Relaxed structures: Fm-3m Ag(111) on Immm CsS(011)

8 cells of Ag(111) on 2 of CsS(011), with [1-21] along [100]; the film is strained by +2.6% and −0.2% in the plane and −0.7% along its normal. The learned potential PET-MAD placed the film on the substrate, for up to three pairs of terminations. DFT then relaxed up to 6 Å on each side of the interface, with the rest of the substrate held and the rest of the film rigid, and the same atoms of each slab alone.

The interface (Ag40Cs16S16), relaxed in r2SCAN+rVV10:
72
Lattice="5.1318 0 0 0 11.5195 0 0 0 44.8" pbc="T T F"
Cs 5.128 2.55 6.575
Cs 2.562 8.31 6.575
S 2.559 0.301 7.077
S 5.125 6.061 7.077
S 2.559 1.634 8.724
S 5.125 7.394 8.724
Cs 2.559 5.11 9.226
Cs 5.125 10.87 9.226
Cs 2.566 1.47 12.221
Cs 0 7.229 12.221
S 2.566 4.945 12.741
S 0 10.705 12.741
S 0 0.525 14.365
S 2.566 6.285 14.365
Cs 0 4.001 14.885
Cs 2.566 9.761 14.885
Cs 0 0.376 17.876
Cs 2.566 6.135 17.876
S 0 3.851 18.396
S 2.566 9.611 18.396
S 0 5.191 20.02
S 2.566 10.951 20.02
Cs 2.566 2.907 20.54
Cs 0 8.667 20.54
Cs 5.13 5.004 23.57
Cs 2.566 10.763 23.644
S 2.563 2.761 23.945
S 5.131 8.577 23.986
S 2.564 3.908 25.733
Cs 5.13 1.615 25.831
Cs 2.565 7.337 25.795
S 5.131 9.552 25.885
Ag 2.558 4.027 28.733
Ag 5.124 8.399 28.741
Ag 2.566 1.168 28.927
Ag 5.126 5.508 28.882
Ag 2.556 9.83 28.869
Ag 5.129 11.268 28.937
Ag 5.126 2.642 29.008
Ag 2.563 6.91 29.017
Ag 4.244 1.175 31.249
Ag 1.697 2.63 31.221
Ag 4.201 4.087 31.21
Ag 1.662 5.464 31.216
Ag 4.274 6.963 31.213
Ag 1.65 8.395 31.201
Ag 4.233 9.798 31.193
Ag 1.678 11.254 31.228
Ag 0.781 1.181 33.536
Ag 3.347 2.62 33.536
Ag 0.781 4.06 33.536
Ag 3.347 5.5 33.536
Ag 0.781 6.94 33.536
Ag 3.347 8.38 33.536
Ag 0.781 9.82 33.536
Ag 3.347 11.26 33.536
Ag 2.461 1.181 35.853
Ag 5.027 2.621 35.853
Ag 2.461 4.061 35.853
Ag 5.027 5.501 35.853
Ag 2.461 6.941 35.853
Ag 5.027 8.381 35.853
Ag 2.461 9.82 35.853
Ag 5.027 11.26 35.853
Ag 4.142 1.182 38.187
Ag 1.576 2.622 38.187
Ag 4.142 4.062 38.187
Ag 1.576 5.502 38.187
Ag 4.142 6.942 38.187
Ag 1.576 8.382 38.187
Ag 4.142 9.822 38.187
Ag 1.576 11.262 38.187

The strained slab of Fm-3m Ag(111) alone (Ag40), relaxed in r2SCAN+rVV10:
40
Lattice="5.1318 0 0 0 11.5195 0 0 0 22.4" pbc="T T F"
Ag 2.554 1.185 6.547
Ag 5.118 2.626 6.546
Ag 2.552 4.065 6.546
Ag 5.119 5.506 6.547
Ag 2.553 6.944 6.546
Ag 5.119 8.386 6.547
Ag 2.553 9.824 6.546
Ag 5.119 11.265 6.546
Ag 4.238 1.184 8.881
Ag 1.671 2.623 8.881
Ag 4.235 4.064 8.881
Ag 1.67 5.503 8.881
Ag 4.237 6.944 8.881
Ag 1.671 8.383 8.881
Ag 4.236 9.824 8.881
Ag 1.671 11.263 8.881
Ag 0.78 1.183 11.203
Ag 3.346 2.623 11.203
Ag 0.78 4.063 11.203
Ag 3.346 5.503 11.203
Ag 0.78 6.943 11.203
Ag 3.346 8.383 11.203
Ag 0.78 9.823 11.203
Ag 3.346 11.263 11.203
Ag 2.461 1.184 13.52
Ag 5.026 2.623 13.52
Ag 2.461 4.064 13.52
Ag 5.026 5.503 13.52
Ag 2.461 6.943 13.52
Ag 5.026 8.383 13.52
Ag 2.461 9.823 13.52
Ag 5.026 11.263 13.52
Ag 4.141 1.185 15.854
Ag 1.575 2.625 15.854
Ag 4.141 4.065 15.854
Ag 1.575 5.505 15.854
Ag 4.141 6.944 15.854
Ag 1.575 8.384 15.854
Ag 4.141 9.824 15.854
Ag 1.575 11.264 15.854
